Relaxed point defects in Fe (Im-3m)

Each is one defect in a periodic cell, named by the atoms that it adds and removes. Nearby atoms may have rearranged, and its site needn't be the most stable one. Unless it was free, the lattice is the bulk crystal's, which may come from another functional.

One Fe vacancy (Fe63, net moment 170.5 μB), relaxed in r2SCAN:
63
Lattice="5.7325 5.7325 -5.7325 5.7325 5.7325 5.7325 5.7325 -5.7325 5.7325" pbc="T T T"
Fe 4.384 4.384 -4.384
Fe 2.866 2.866 -2.866
Fe 5.732 2.888 -2.888
Fe 5.732 5.732 -2.784
Fe 4.303 1.443 -1.443
Fe 7.161 1.443 -1.443
Fe 4.289 4.289 -1.429
Fe 7.176 4.289 -1.429
Fe 7.176 7.176 -1.429
Fe 1.348 1.348 -1.348
Fe 2.948 0 0
Fe 5.732 0 0
Fe 8.517 0 0
Fe 2.845 2.845 0
Fe 8.62 2.845 0
Fe 5.732 2.866 0
Fe 5.732 5.732 0
Fe 8.599 5.732 0
Fe 8.62 8.62 0
Fe 1.348 -1.348 1.348
Fe 1.348 1.348 1.348
Fe 10.117 1.348 1.348
Fe 4.303 -1.443 1.443
Fe 7.161 -1.443 1.443
Fe 4.303 1.443 1.443
Fe 7.161 1.443 1.443
Fe 4.289 4.289 1.429
Fe 7.176 4.289 1.429
Fe 10.022 4.303 1.443
Fe 7.176 7.176 1.429
Fe 10.022 7.161 1.443
Fe 2.845 0 2.845
Fe 8.62 0 2.845
Fe 11.465 2.845 2.845
Fe 5.732 5.732 2.784
Fe 2.866 -2.866 2.866
Fe 5.732 -2.888 2.888
Fe 5.732 0 2.866
Fe 2.866 2.866 2.866
Fe 5.732 2.888 2.888
Fe 8.599 2.866 2.866
Fe 8.577 5.732 2.888
Fe 11.465 5.732 2.866
Fe 4.289 -1.429 4.289
Fe 7.176 -1.429 4.289
Fe 4.289 1.429 4.289
Fe 7.176 1.429 4.289
Fe 10.022 1.443 4.303
Fe 10.036 4.289 4.289
Fe 12.894 4.289 4.289
Fe 4.384 -4.384 4.384
Fe 4.384 4.384 4.384
Fe 7.081 4.384 4.384
Fe 5.732 -2.784 5.732
Fe 5.732 0 5.732
Fe 8.599 0 5.732
Fe 5.732 2.784 5.732
Fe 8.577 2.888 5.732
Fe 11.465 2.866 5.732
Fe 7.176 -1.429 7.176
Fe 7.176 1.429 7.176
Fe 10.022 1.443 7.161
Fe 8.62 0 8.62
